Relaxed point defects in UPt2Si2 (P4/nmm)

Each is one defect in a periodic cell, named by the atoms that it adds and removes. Nearby atoms may have rearranged, and its site needn't be the most stable one. Unless it was free, the lattice is the bulk crystal's, which may come from another functional.

One interstitial H atom (HPt8Si8U4), relaxed in r2SCAN with the lattice free:
21
Lattice="-4.2689 -4.2689 0.0019 -4.302 4.302 -0.0033 -0.0016 0.008 -9.6111" pbc="T T T"
Pt -3.211 -1.081 -9.457
Pt -7.495 -0.998 -9.515
Si -5.369 -0.986 -8.299
Si -1.054 -1.004 -8.298
U -3.205 -3.131 -7.131
U -3.224 1.129 -7.127
Pt -5.361 -0.996 -5.909
Pt -1.071 -1.01 -5.908
Si -5.341 -3.138 -4.765
Si -7.502 -0.967 -4.776
Si -3.216 -1.003 -4.761
Si -5.374 1.147 -4.769
Pt -3.207 -3.146 -3.608
Pt -3.223 1.165 -3.645
U -5.361 -1 -2.415
U -1.072 -1.019 -2.414
H -3.221 -0.764 -1.576
Si -7.512 1.05 -1.214
Si -3.226 1.197 -1.241
Pt -5.376 -3.133 -0.021
Pt -5.347 1.154 -0.025
